Relaxed structures from a DFT study of an adlayer of CHC on Si-terminated NbSi2(10-12)

They can include metastable forms and reference structures, such as a clean host or a free molecule. Learned potentials proposed many of the starting structures, and made any amorphous part.

A slab (C2HNb27Si60), relaxed in rev-vdW-DF2 with the first 45 atoms held:
90
Lattice="14.3393 0 0 -4.658 10.7008 0 0 0 25" pbc="T T F"
Si 10.837 1.617 6
Si 6.56 2.243 6.037
Si -0.275 5.184 6
Si 9.787 5.81 6.037
Si 2.952 8.751 6
Si -1.325 9.377 6.037
Si 13.782 0.504 6.487
Si 2.67 4.071 6.487
Si 5.897 7.638 6.487
Nb 8.364 0.541 6.881
Si 4.105 1.081 6.863
Nb 11.592 4.108 6.881
Si 7.332 4.648 6.863
Nb 0.479 7.674 6.881
Si 10.559 8.215 6.863
Nb 0.284 2.986 7.313
Nb 3.511 6.553 7.313
Nb 6.738 10.12 7.313
Nb 1.702 0.082 7.744
Nb 4.929 3.648 7.744
Nb 8.156 7.215 7.744
Si 9.119 3.031 7.763
Si -1.993 6.598 7.763
Si 1.234 10.165 7.763
Si 12.238 1.901 8.138
Si 1.126 5.468 8.138
Si 4.353 9.035 8.138
Si 6.803 2.023 8.588
Si 2.526 2.649 8.626
Si 10.03 5.59 8.588
Si 5.753 6.216 8.626
Si -1.082 9.157 8.588
Si 8.981 9.783 8.626
Si 9.748 0.911 9.076
Si -1.364 4.478 9.076
Si 1.863 8.045 9.076
Nb 4.331 0.947 9.47
Si 0.071 1.487 9.451
Nb 7.558 4.514 9.47
Si 3.298 5.054 9.451
Nb 10.785 8.081 9.47
Si 6.525 8.621 9.451
Nb 10.589 3.393 9.901
Nb -0.523 6.96 9.901
Nb 2.704 10.526 9.901
Nb 12.002 0.492 10.31
Si 5.086 3.445 10.326
Nb 0.894 4.064 10.318
Si 8.309 6.991 10.322
Nb 4.123 7.626 10.314
Si -2.8 10.556 10.317
Si 8.227 2.302 10.706
Si 11.447 5.869 10.709
Si 0.334 9.435 10.703
Si 12.828 3.063 11.173
Si 1.712 6.621 11.214
Si 4.951 10.198 11.173
Si 2.725 2.442 11.306
Si 5.953 5.991 11.259
Si 9.162 9.552 11.258
Si 5.73 1.296 11.672
Si 8.938 4.901 11.712
Si -2.183 8.455 11.723
Nb 0.3 1.365 12.028
Nb 3.53 4.95 12.018
Nb 6.747 8.504 12.054
Si 10.451 1.9 12.207
Si -0.656 5.491 12.227
Si 2.561 9.088 12.178
Nb 3.339 0.189 12.399
Nb 6.606 3.756 12.395
Nb 9.806 7.333 12.411
Nb 0.096 8.038 12.848
Si 12.254 0.231 12.945
Nb 7.953 0.908 12.867
Nb 11.195 4.45 12.859
Si 0.961 3.761 12.959
Si 4.294 7.44 12.963
Si 7.412 6.19 13.218
Si -3.688 9.767 13.201
Si 4.238 2.633 13.289
Si 12.814 2.589 13.578
Si 8.923 3.308 13.602
Si -2.188 6.868 13.614
Si 4.949 9.796 13.579
Si 1.011 10.448 13.617
Si 1.982 6.482 13.746
C 2.287 4.627 13.957
C 3.522 4.027 14.306
H 4.189 4.519 15.026

A slab (C2HNb27Si60), relaxed in rev-vdW-DF2 with the first 45 atoms held:
90
Lattice="14.3393 0 0 -4.658 10.7008 0 0 0 25" pbc="T T F"
Si 10.837 1.617 6
Si 6.56 2.243 6.037
Si -0.275 5.184 6
Si 9.787 5.81 6.037
Si 2.952 8.751 6
Si -1.325 9.377 6.037
Si 13.782 0.504 6.487
Si 2.67 4.071 6.487
Si 5.897 7.638 6.487
Nb 8.364 0.541 6.881
Si 4.105 1.081 6.863
Nb 11.592 4.108 6.881
Si 7.332 4.648 6.863
Nb 0.479 7.674 6.881
Si 10.559 8.215 6.863
Nb 0.284 2.986 7.313
Nb 3.511 6.553 7.313
Nb 6.738 10.12 7.313
Nb 1.702 0.082 7.744
Nb 4.929 3.648 7.744
Nb 8.156 7.215 7.744
Si 9.119 3.031 7.763
Si -1.993 6.598 7.763
Si 1.234 10.165 7.763
Si 12.238 1.901 8.138
Si 1.126 5.468 8.138
Si 4.353 9.035 8.138
Si 6.803 2.023 8.588
Si 2.526 2.649 8.626
Si 10.03 5.59 8.588
Si 5.753 6.216 8.626
Si -1.082 9.157 8.588
Si 8.981 9.783 8.626
Si 9.748 0.911 9.076
Si -1.364 4.478 9.076
Si 1.863 8.045 9.076
Nb 4.331 0.947 9.47
Si 0.071 1.487 9.451
Nb 7.558 4.514 9.47
Si 3.298 5.054 9.451
Nb 10.785 8.081 9.47
Si 6.525 8.621 9.451
Nb 10.589 3.393 9.901
Nb -0.523 6.96 9.901
Nb 2.704 10.526 9.901
Nb 12.009 0.491 10.309
Si 5.072 3.422 10.308
Nb 0.897 4.05 10.303
Si 8.325 6.997 10.335
Nb 4.122 7.615 10.3
Si -2.798 10.568 10.335
Si 8.252 2.279 10.672
Si 11.435 5.875 10.72
Si 0.327 9.435 10.709
Si 12.838 3.07 11.183
Si 6.004 6.01 11.183
Si 1.728 6.608 11.162
Si 4.951 10.188 11.171
Si 2.76 2.47 11.331
Si 9.184 9.558 11.258
Si 5.699 1.307 11.686
Si -2.195 8.47 11.718
Si 8.901 4.906 11.774
Nb 0.315 1.387 12.047
Nb 6.744 8.511 12.045
Nb 3.595 4.95 12.082
Si 10.478 1.89 12.192
Si -0.651 5.467 12.203
Si 2.568 9.033 12.2
Nb 6.603 3.725 12.341
Nb 9.794 7.333 12.449
Nb 3.355 0.206 12.45
Nb 7.968 0.886 12.839
Si 12.27 0.213 12.949
Si 1.152 3.82 12.938
Nb 11.185 4.454 12.871
Si 4.358 7.432 12.918
Nb 0.084 8.018 12.852
Si -3.718 9.761 13.237
Si 7.148 6.213 13.344
Si 4.277 2.595 13.399
Si 12.788 2.583 13.575
Si 8.945 3.22 13.59
Si 1.766 6.223 13.578
Si -2.188 6.858 13.593
Si 4.966 9.797 13.584
Si 1.054 10.413 13.607
C 4.971 4.314 13.732
C 6.128 4.907 14.314
H 6.538 4.536 15.263

A slab (C8H4Nb27Si60), relaxed in rev-vdW-DF2 with the first 45 atoms held:
99
Lattice="14.3393 0 0 -4.658 10.7008 0 0 0 25" pbc="T T F"
Si 10.837 1.617 6
Si 6.56 2.243 6.037
Si -0.275 5.184 6
Si 9.787 5.81 6.037
Si 2.952 8.751 6
Si -1.325 9.377 6.037
Si 13.782 0.504 6.487
Si 2.67 4.071 6.487
Si 5.897 7.638 6.487
Nb 8.364 0.541 6.881
Si 4.105 1.081 6.863
Nb 11.592 4.108 6.881
Si 7.332 4.648 6.863
Nb 0.479 7.674 6.881
Si 10.559 8.215 6.863
Nb 0.284 2.986 7.313
Nb 3.511 6.553 7.313
Nb 6.738 10.12 7.313
Nb 1.702 0.082 7.744
Nb 4.929 3.648 7.744
Nb 8.156 7.215 7.744
Si 9.119 3.031 7.763
Si -1.993 6.598 7.763
Si 1.234 10.165 7.763
Si 12.238 1.901 8.138
Si 1.126 5.468 8.138
Si 4.353 9.035 8.138
Si 6.803 2.023 8.588
Si 2.526 2.649 8.626
Si 10.03 5.59 8.588
Si 5.753 6.216 8.626
Si -1.082 9.157 8.588
Si 8.981 9.783 8.626
Si 9.748 0.911 9.076
Si -1.364 4.478 9.076
Si 1.863 8.045 9.076
Nb 4.331 0.947 9.47
Si 0.071 1.487 9.451
Nb 7.558 4.514 9.47
Si 3.298 5.054 9.451
Nb 10.785 8.081 9.47
Si 6.525 8.621 9.451
Nb 10.589 3.393 9.901
Nb -0.523 6.96 9.901
Nb 2.704 10.526 9.901
Nb 11.997 0.494 10.319
Si 5.085 3.44 10.329
Nb 0.893 4.067 10.322
Si 8.315 7.003 10.319
Nb 4.119 7.633 10.324
Si -2.808 10.575 10.306
Si 8.212 2.309 10.71
Si 11.456 5.857 10.698
Si 0.346 9.41 10.704
Si 12.823 3.045 11.19
Si 1.712 6.606 11.203
Si 4.932 10.174 11.188
Si 2.72 2.446 11.272
Si 5.927 5.994 11.298
Si 9.158 9.559 11.3
Si 5.741 1.226 11.576
Si 8.955 4.833 11.715
Si -2.146 8.428 11.676
Nb 0.303 1.369 12.029
Nb 3.53 4.929 12.038
Nb 6.737 8.504 12.029
Si 10.445 1.942 12.158
Si -0.667 5.519 12.204
Si 2.545 9.11 12.214
Nb 3.322 0.202 12.376
Nb 9.811 7.295 12.385
Nb 6.567 3.681 12.49
Nb 11.209 4.476 12.846
Nb 7.92 0.958 12.899
Nb 0.082 8.024 12.858
Si 12.004 0.21 12.971
Si 0.909 3.769 12.972
Si 4.109 7.359 12.978
Si 4.204 2.583 13.339
Si 7.425 6.205 13.25
Si -3.678 9.745 13.254
Si -2.213 6.909 13.623
Si 0.892 10.451 13.627
Si 13.025 2.844 13.73
Si 9.028 3.275 13.685
Si 1.909 6.407 13.748
Si 5.133 10.008 13.737
C 13.354 1.007 13.963
C 6.334 2.367 14.047
C 2.249 4.571 13.967
C 5.458 8.165 13.968
C 0.265 0.424 14.296
C 3.505 4.004 14.309
C 6.703 7.57 14.304
C 6.428 1.117 14.663
H 0.926 0.916 15.021
H 4.173 4.51 15.019
H 7.372 8.063 15.021
H 6.578 0.969 15.737

A slab (C8H4Nb27Si60), relaxed in rev-vdW-DF2 with the first 45 atoms held:
99
Lattice="14.3393 0 0 -4.658 10.7008 0 0 0 25" pbc="T T F"
Si 10.837 1.617 6
Si 6.56 2.243 6.037
Si -0.275 5.184 6
Si 9.787 5.81 6.037
Si 2.952 8.751 6
Si -1.325 9.377 6.037
Si 13.782 0.504 6.487
Si 2.67 4.071 6.487
Si 5.897 7.638 6.487
Nb 8.364 0.541 6.881
Si 4.105 1.081 6.863
Nb 11.592 4.108 6.881
Si 7.332 4.648 6.863
Nb 0.479 7.674 6.881
Si 10.559 8.215 6.863
Nb 0.284 2.986 7.313
Nb 3.511 6.553 7.313
Nb 6.738 10.12 7.313
Nb 1.702 0.082 7.744
Nb 4.929 3.648 7.744
Nb 8.156 7.215 7.744
Si 9.119 3.031 7.763
Si -1.993 6.598 7.763
Si 1.234 10.165 7.763
Si 12.238 1.901 8.138
Si 1.126 5.468 8.138
Si 4.353 9.035 8.138
Si 6.803 2.023 8.588
Si 2.526 2.649 8.626
Si 10.03 5.59 8.588
Si 5.753 6.216 8.626
Si -1.082 9.157 8.588
Si 8.981 9.783 8.626
Si 9.748 0.911 9.076
Si -1.364 4.478 9.076
Si 1.863 8.045 9.076
Nb 4.331 0.947 9.47
Si 0.071 1.487 9.451
Nb 7.558 4.514 9.47
Si 3.298 5.054 9.451
Nb 10.785 8.081 9.47
Si 6.525 8.621 9.451
Nb 10.589 3.393 9.901
Nb -0.523 6.96 9.901
Nb 2.704 10.526 9.901
Nb 12.001 0.496 10.322
Si 5.087 3.451 10.32
Nb 0.896 4.061 10.323
Si 8.31 7.014 10.317
Nb 4.116 7.627 10.327
Si -2.805 10.575 10.331
Si 8.235 2.293 10.69
Si 11.457 5.855 10.701
Si 0.346 9.418 10.718
Si 12.828 3.037 11.194
Si 1.698 6.603 11.197
Si 4.939 10.18 11.198
Si 2.713 2.416 11.312
Si 5.94 5.998 11.307
Si 9.185 9.576 11.277
Si -2.143 8.414 11.562
Si 5.75 1.29 11.652
Si 8.969 4.872 11.675
Nb 0.309 1.357 12.031
Nb 3.512 4.942 12.035
Nb 6.75 8.503 12.028
Si 10.474 1.954 12.202
Si -0.662 5.508 12.191
Si 2.537 9.093 12.168
Nb 6.593 3.741 12.384
Nb 9.818 7.335 12.397
Nb 3.36 0.126 12.474
Nb 7.999 0.924 12.851
Nb 11.201 4.453 12.851
Nb 0.003 8.089 12.909
Si 12.039 0.188 12.973
Si 0.884 3.776 12.98
Si 4.11 7.354 12.975
Si 4.212 2.682 13.261
Si 7.444 6.191 13.277
Si -3.624 9.7 13.34
Si -2.245 6.848 13.538
Si 8.906 3.336 13.598
Si 13.015 2.821 13.745
Si 1.887 6.45 13.745
Si 5.162 10.003 13.744
Si 1.238 10.628 13.77
C 13.383 0.989 13.962
C 2.214 4.605 13.966
C 5.458 8.158 13.964
C 0.307 0.426 14.296
C 3.459 4.029 14.318
C 6.707 7.575 14.3
C -0.27 9.904 14.267
C -1.506 9.35 14.385
H 0.969 0.951 15.001
H 7.369 8.077 15.018
H 4.111 4.52 15.053
H -1.986 9.13 15.346

A slab (C10H5Nb27Si60), relaxed in rev-vdW-DF2 with the first 45 atoms held:
102
Lattice="14.3393 0 0 -4.658 10.7008 0 0 0 25" pbc="T T F"
Si 10.837 1.617 6
Si 6.56 2.243 6.037
Si -0.275 5.184 6
Si 9.787 5.81 6.037
Si 2.952 8.751 6
Si -1.325 9.377 6.037
Si 13.782 0.504 6.487
Si 2.67 4.071 6.487
Si 5.897 7.638 6.487
Nb 8.364 0.541 6.881
Si 4.105 1.081 6.863
Nb 11.592 4.108 6.881
Si 7.332 4.648 6.863
Nb 0.479 7.674 6.881
Si 10.559 8.215 6.863
Nb 0.284 2.986 7.313
Nb 3.511 6.553 7.313
Nb 6.738 10.12 7.313
Nb 1.702 0.082 7.744
Nb 4.929 3.648 7.744
Nb 8.156 7.215 7.744
Si 9.119 3.031 7.763
Si -1.993 6.598 7.763
Si 1.234 10.165 7.763
Si 12.238 1.901 8.138
Si 1.126 5.468 8.138
Si 4.353 9.035 8.138
Si 6.803 2.023 8.588
Si 2.526 2.649 8.626
Si 10.03 5.59 8.588
Si 5.753 6.216 8.626
Si -1.082 9.157 8.588
Si 8.981 9.783 8.626
Si 9.748 0.911 9.076
Si -1.364 4.478 9.076
Si 1.863 8.045 9.076
Nb 4.331 0.947 9.47
Si 0.071 1.487 9.451
Nb 7.558 4.514 9.47
Si 3.298 5.054 9.451
Nb 10.785 8.081 9.47
Si 6.525 8.621 9.451
Nb 10.589 3.393 9.901
Nb -0.523 6.96 9.901
Nb 2.704 10.526 9.901
Nb 12.009 0.504 10.326
Si 5.082 3.437 10.304
Nb 0.882 4.058 10.317
Si 8.313 7.006 10.329
Nb 4.122 7.625 10.313
Si -2.796 10.574 10.321
Si 8.229 2.271 10.697
Si 11.433 5.877 10.705
Si 0.338 9.425 10.701
Si 12.817 3.048 11.186
Si 1.724 6.588 11.172
Si 4.954 10.166 11.191
Si 2.696 2.422 11.274
Si 5.953 6.016 11.269
Si 9.157 9.575 11.301
Si 8.961 4.793 11.578
Si 5.735 1.282 11.706
Si -2.16 8.403 11.679
Nb 0.275 1.385 12.03
Nb 3.536 4.939 12.023
Nb 6.777 8.499 12.041
Si -0.647 5.487 12.148
Si 10.431 1.982 12.217
Si 2.588 9.076 12.159
Nb 3.383 0.154 12.438
Nb 6.545 3.768 12.377
Nb 9.803 7.259 12.486
Nb 8.006 0.887 12.85
Nb 11.139 4.523 12.899
Nb 0.079 8.1 12.907
Si 11.998 0.241 12.975
Si 0.893 3.788 12.992
Si 4.134 7.345 12.973
Si 4.162 2.62 13.209
Si 7.435 6.141 13.342
Si -3.694 9.816 13.256
Si 8.776 3.314 13.626
Si -2.115 6.787 13.64
Si 13.013 2.897 13.741
Si 1.943 6.428 13.73
Si 5.156 9.969 13.744
Si 1.169 10.583 13.792
C 13.326 1.058 13.978
C 2.254 4.587 13.966
C 9.537 5.936 14.036
C 5.483 8.136 13.965
C -0.473 9.555 14.244
C 0.233 0.471 14.307
C 3.505 3.987 14.287
C 6.741 7.568 14.302
C 4.082 0.159 14.671
C 9.644 4.692 14.658
H 0.911 0.972 15.012
H 4.188 4.484 14.989
H 7.409 8.072 15.013
H 3.836 0.619 15.629
H 9.788 4.55 15.733

A slab (C10H5Nb27Si60), relaxed in rev-vdW-DF2 with the first 45 atoms held:
102
Lattice="14.3393 0 0 -4.658 10.7008 0 0 0 25" pbc="T T F"
Si 10.837 1.617 6
Si 6.56 2.243 6.037
Si -0.275 5.184 6
Si 9.787 5.81 6.037
Si 2.952 8.751 6
Si -1.325 9.377 6.037
Si 13.782 0.504 6.487
Si 2.67 4.071 6.487
Si 5.897 7.638 6.487
Nb 8.364 0.541 6.881
Si 4.105 1.081 6.863
Nb 11.592 4.108 6.881
Si 7.332 4.648 6.863
Nb 0.479 7.674 6.881
Si 10.559 8.215 6.863
Nb 0.284 2.986 7.313
Nb 3.511 6.553 7.313
Nb 6.738 10.12 7.313
Nb 1.702 0.082 7.744
Nb 4.929 3.648 7.744
Nb 8.156 7.215 7.744
Si 9.119 3.031 7.763
Si -1.993 6.598 7.763
Si 1.234 10.165 7.763
Si 12.238 1.901 8.138
Si 1.126 5.468 8.138
Si 4.353 9.035 8.138
Si 6.803 2.023 8.588
Si 2.526 2.649 8.626
Si 10.03 5.59 8.588
Si 5.753 6.216 8.626
Si -1.082 9.157 8.588
Si 8.981 9.783 8.626
Si 9.748 0.911 9.076
Si -1.364 4.478 9.076
Si 1.863 8.045 9.076
Nb 4.331 0.947 9.47
Si 0.071 1.487 9.451
Nb 7.558 4.514 9.47
Si 3.298 5.054 9.451
Nb 10.785 8.081 9.47
Si 6.525 8.621 9.451
Nb 10.589 3.393 9.901
Nb -0.523 6.96 9.901
Nb 2.704 10.526 9.901
Nb 11.994 0.499 10.318
Si 5.083 3.442 10.302
Nb 0.88 4.049 10.312
Si 8.326 7.018 10.341
Nb 4.118 7.634 10.325
Si -2.822 10.573 10.336
Si 8.233 2.27 10.708
Si 11.438 5.878 10.713
Si 0.35 9.414 10.691
Si 12.812 3.028 11.184
Si 1.73 6.582 11.161
Si 4.934 10.166 11.212
Si 2.701 2.43 11.289
Si 5.953 6.022 11.267
Si 9.18 9.578 11.281
Si 8.967 4.795 11.582
Si 5.759 1.286 11.664
Si -2.181 8.432 11.668
Nb 0.277 1.373 12.021
Nb 3.549 4.926 12.028
Nb 6.773 8.502 12.034
Si -0.659 5.485 12.131
Si 10.427 1.965 12.217
Si 2.514 9.093 12.202
Nb 3.403 0.157 12.373
Nb 6.547 3.774 12.371
Nb 9.82 7.295 12.535
Nb 7.966 0.89 12.875
Nb 11.145 4.526 12.899
Nb 0.076 8.027 12.853
Si 12.01 0.207 12.971
Si 0.887 3.772 12.971
Si 4.131 7.349 12.974
Si 4.198 2.613 13.26
Si 7.434 6.158 13.341
Si 8.774 3.316 13.632
Si 13.005 2.856 13.723
Si 1.944 6.416 13.719
Si -2.065 6.778 13.678
Si -3.45 9.703 13.692
Si 5.154 9.99 13.755
Si 1.057 10.59 13.809
C 13.344 1.015 13.954
C 2.241 4.576 13.952
C 9.546 5.938 14.05
C 5.475 8.149 13.965
C -0.529 9.611 14.158
C 0.269 0.502 14.311
C 3.486 3.989 14.3
C 6.732 7.582 14.304
C -1.79 10.095 14.545
C 9.644 4.685 14.66
H 0.892 1.12 14.976
H 4.146 4.486 15.024
H 7.397 8.089 15.016
H 2.778 0.175 15.316
H 9.813 4.543 15.732

A slab (C10H5Nb27Si60), relaxed in rev-vdW-DF2 with the first 45 atoms held:
102
Lattice="14.3393 0 0 -4.658 10.7008 0 0 0 25" pbc="T T F"
Si 10.837 1.617 6
Si 6.56 2.243 6.037
Si -0.275 5.184 6
Si 9.787 5.81 6.037
Si 2.952 8.751 6
Si -1.325 9.377 6.037
Si 13.782 0.504 6.487
Si 2.67 4.071 6.487
Si 5.897 7.638 6.487
Nb 8.364 0.541 6.881
Si 4.105 1.081 6.863
Nb 11.592 4.108 6.881
Si 7.332 4.648 6.863
Nb 0.479 7.674 6.881
Si 10.559 8.215 6.863
Nb 0.284 2.986 7.313
Nb 3.511 6.553 7.313
Nb 6.738 10.12 7.313
Nb 1.702 0.082 7.744
Nb 4.929 3.648 7.744
Nb 8.156 7.215 7.744
Si 9.119 3.031 7.763
Si -1.993 6.598 7.763
Si 1.234 10.165 7.763
Si 12.238 1.901 8.138
Si 1.126 5.468 8.138
Si 4.353 9.035 8.138
Si 6.803 2.023 8.588
Si 2.526 2.649 8.626
Si 10.03 5.59 8.588
Si 5.753 6.216 8.626
Si -1.082 9.157 8.588
Si 8.981 9.783 8.626
Si 9.748 0.911 9.076
Si -1.364 4.478 9.076
Si 1.863 8.045 9.076
Nb 4.331 0.947 9.47
Si 0.071 1.487 9.451
Nb 7.558 4.514 9.47
Si 3.298 5.054 9.451
Nb 10.785 8.081 9.47
Si 6.525 8.621 9.451
Nb 10.589 3.393 9.901
Nb -0.523 6.96 9.901
Nb 2.704 10.526 9.901
Nb 11.997 0.494 10.317
Si 5.091 3.44 10.325
Nb 0.894 4.066 10.319
Si 8.309 6.997 10.311
Nb 4.112 7.634 10.324
Si -2.805 10.58 10.296
Si 8.212 2.309 10.709
Si 11.457 5.846 10.697
Si 0.341 9.416 10.7
Si 12.83 3.042 11.185
Si 1.714 6.599 11.187
Si 4.937 10.172 11.185
Si 2.717 2.456 11.268
Si 5.929 5.999 11.294
Si 9.158 9.575 11.291
Si 5.754 1.234 11.558
Si 8.952 4.838 11.711
Si -2.124 8.427 11.68
Nb 0.315 1.377 12.028
Nb 3.537 4.926 12.03
Nb 6.754 8.502 12.029
Si 10.436 1.926 12.154
Si -0.675 5.521 12.206
Si 2.55 9.105 12.22
Nb 3.324 0.22 12.348
Nb 9.772 7.319 12.383
Nb 6.565 3.683 12.492
Nb 11.199 4.436 12.829
Nb 7.916 0.944 12.893
Nb 0.094 8.039 12.942
Si 12.009 0.212 12.973
Si 0.913 3.783 12.981
Si 4.146 7.357 12.969
Si -3.684 9.766 13.239
Si 4.201 2.582 13.326
Si 7.425 6.193 13.251
Si -2.366 6.765 13.646
Si 0.882 10.466 13.6
Si 13.037 2.852 13.732
Si 9.021 3.264 13.681
Si 1.99 6.418 13.705
Si 5.139 10.008 13.737
C 13.358 1.017 13.963
C 6.337 2.36 14.039
C 2.262 4.582 13.978
C 5.478 8.167 13.972
C 0.267 0.435 14.297
C 3.518 4.004 14.305
C 6.727 7.571 14.301
C 6.424 1.103 14.655
C -1.298 7.59 14.828
H 0.93 0.924 15.022
H 4.195 4.505 15.009
H 7.397 8.058 15.021
C -0.243 8.175 15.24
H 6.583 0.966 15.729
H 0.25 8.53 16.137

A slab (C10H5Nb27Si60), relaxed in rev-vdW-DF2 with the first 45 atoms held:
102
Lattice="14.3393 0 0 -4.658 10.7008 0 0 0 25" pbc="T T F"
Si 10.837 1.617 6
Si 6.56 2.243 6.037
Si -0.275 5.184 6
Si 9.787 5.81 6.037
Si 2.952 8.751 6
Si -1.325 9.377 6.037
Si 13.782 0.504 6.487
Si 2.67 4.071 6.487
Si 5.897 7.638 6.487
Nb 8.364 0.541 6.881
Si 4.105 1.081 6.863
Nb 11.592 4.108 6.881
Si 7.332 4.648 6.863
Nb 0.479 7.674 6.881
Si 10.559 8.215 6.863
Nb 0.284 2.986 7.313
Nb 3.511 6.553 7.313
Nb 6.738 10.12 7.313
Nb 1.702 0.082 7.744
Nb 4.929 3.648 7.744
Nb 8.156 7.215 7.744
Si 9.119 3.031 7.763
Si -1.993 6.598 7.763
Si 1.234 10.165 7.763
Si 12.238 1.901 8.138
Si 1.126 5.468 8.138
Si 4.353 9.035 8.138
Si 6.803 2.023 8.588
Si 2.526 2.649 8.626
Si 10.03 5.59 8.588
Si 5.753 6.216 8.626
Si -1.082 9.157 8.588
Si 8.981 9.783 8.626
Si 9.748 0.911 9.076
Si -1.364 4.478 9.076
Si 1.863 8.045 9.076
Nb 4.331 0.947 9.47
Si 0.071 1.487 9.451
Nb 7.558 4.514 9.47
Si 3.298 5.054 9.451
Nb 10.785 8.081 9.47
Si 6.525 8.621 9.451
Nb 10.589 3.393 9.901
Nb -0.523 6.96 9.901
Nb 2.704 10.526 9.901
Nb 12.004 0.5 10.324
Si 5.085 3.445 10.303
Nb 0.888 4.054 10.313
Si 8.312 7.007 10.325
Nb 4.116 7.637 10.322
Si -2.801 10.58 10.307
Si 8.229 2.276 10.705
Si 11.443 5.86 10.701
Si 0.346 9.433 10.699
Si 12.821 3.039 11.19
Si 1.716 6.601 11.175
Si 4.938 10.174 11.204
Si 2.7 2.438 11.295
Si 5.949 6.019 11.265
Si 9.152 9.568 11.301
Si 8.959 4.794 11.571
Si 5.751 1.305 11.656
Si -2.126 8.428 11.681
Nb 0.291 1.375 12.027
Nb 3.54 4.935 12.019
Nb 6.764 8.502 12.04
Si 10.413 1.959 12.199
Si -0.669 5.505 12.167
Si 2.548 9.091 12.226
Nb 3.356 0.184 12.355
Nb 6.545 3.778 12.377
Nb 9.785 7.255 12.492
Nb 7.963 0.886 12.86
Nb 11.131 4.489 12.865
Nb 0.096 8.048 12.917
Si 12.001 0.236 12.978
Si 0.887 3.786 12.986
Si 4.159 7.345 12.965
Si 4.208 2.599 13.243
Si -3.697 9.796 13.246
Si 7.427 6.161 13.322
Si 8.784 3.315 13.625
Si -2.234 6.754 13.632
Si 0.997 10.514 13.629
Si 13.024 2.896 13.747
Si 1.987 6.412 13.691
Si 5.142 9.981 13.746
C 13.342 1.054 13.973
C 2.259 4.575 13.967
C 9.576 5.925 14.045
C 5.485 8.147 13.975
C 0.242 0.453 14.308
C 3.51 3.985 14.288
C 6.743 7.578 14.308
C 9.655 4.683 14.672
C -1.248 7.638 14.832
H 0.915 0.942 15.025
H 4.178 4.477 15.007
H 7.413 8.077 15.02
C -0.22 8.305 15.195
H 9.787 4.553 15.751
H 0.252 8.732 16.073

A slab (C12H6Nb27Si60), relaxed in rev-vdW-DF2 with the first 45 atoms held:
105
Lattice="14.3393 0 0 -4.658 10.7008 0 0 0 25" pbc="T T F"
Si 10.837 1.617 6
Si 6.56 2.243 6.037
Si -0.275 5.184 6
Si 9.787 5.81 6.037
Si 2.952 8.751 6
Si -1.325 9.377 6.037
Si 13.782 0.504 6.487
Si 2.67 4.071 6.487
Si 5.897 7.638 6.487
Nb 8.364 0.541 6.881
Si 4.105 1.081 6.863
Nb 11.592 4.108 6.881
Si 7.332 4.648 6.863
Nb 0.479 7.674 6.881
Si 10.559 8.215 6.863
Nb 0.284 2.986 7.313
Nb 3.511 6.553 7.313
Nb 6.738 10.12 7.313
Nb 1.702 0.082 7.744
Nb 4.929 3.648 7.744
Nb 8.156 7.215 7.744
Si 9.119 3.031 7.763
Si -1.993 6.598 7.763
Si 1.234 10.165 7.763
Si 12.238 1.901 8.138
Si 1.126 5.468 8.138
Si 4.353 9.035 8.138
Si 6.803 2.023 8.588
Si 2.526 2.649 8.626
Si 10.03 5.59 8.588
Si 5.753 6.216 8.626
Si -1.082 9.157 8.588
Si 8.981 9.783 8.626
Si 9.748 0.911 9.076
Si -1.364 4.478 9.076
Si 1.863 8.045 9.076
Nb 4.331 0.947 9.47
Si 0.071 1.487 9.451
Nb 7.558 4.514 9.47
Si 3.298 5.054 9.451
Nb 10.785 8.081 9.47
Si 6.525 8.621 9.451
Nb 10.589 3.393 9.901
Nb -0.523 6.96 9.901
Nb 2.704 10.526 9.901
Nb 11.998 0.49 10.313
Si 5.09 3.441 10.32
Nb 0.89 4.062 10.319
Si 8.304 7.003 10.302
Nb 4.115 7.633 10.322
Si -2.794 10.582 10.295
Si 8.217 2.294 10.697
Si 11.457 5.853 10.697
Si 0.343 9.423 10.695
Si 12.83 3.031 11.172
Si 1.721 6.59 11.19
Si 4.942 10.171 11.184
Si 2.725 2.461 11.261
Si 5.927 6.005 11.294
Si 9.147 9.58 11.27
Si 5.744 1.24 11.558
Si 8.988 4.86 11.685
Si -2.124 8.445 11.665
Nb 0.323 1.378 12.016
Nb 3.549 4.933 12.035
Nb 6.759 8.508 12.026
Si 10.44 1.925 12.162
Si -0.668 5.502 12.211
Si 2.551 9.094 12.195
Nb 9.777 7.335 12.349
Nb 3.323 0.221 12.36
Nb 6.558 3.688 12.491
Nb 7.905 0.915 12.856
Nb 11.213 4.445 12.913
Nb 0.1 8.022 12.894
Si 12.006 0.22 12.988
Si 0.944 3.775 12.975
Si 4.144 7.367 12.976
Si 7.416 6.217 13.237
Si -3.699 9.769 13.189
Si 4.198 2.592 13.311
Si 8.865 3.176 13.622
Si -2.334 6.803 13.627
Si 0.91 10.462 13.597
Si -1.22 2.849 13.689
Si 1.963 6.417 13.722
Si 5.152 10.029 13.746
C 13.377 1.016 13.969
C 6.363 2.352 14.042
C 2.27 4.586 13.982
C 5.477 8.188 13.974
C 0.289 0.424 14.284
C 3.528 4.01 14.304
C 6.723 7.588 14.3
C 6.432 1.106 14.666
C -0.974 7.893 14.706
C 9.868 4.011 14.842
H 0.961 0.904 15.007
H 4.206 4.504 15.012
H 7.397 8.074 15.018
C 10.964 4.553 15.213
C -2.031 7.581 15.382
H 6.568 0.973 15.744
H 11.509 4.863 16.098
H -2.57 7.611 16.322
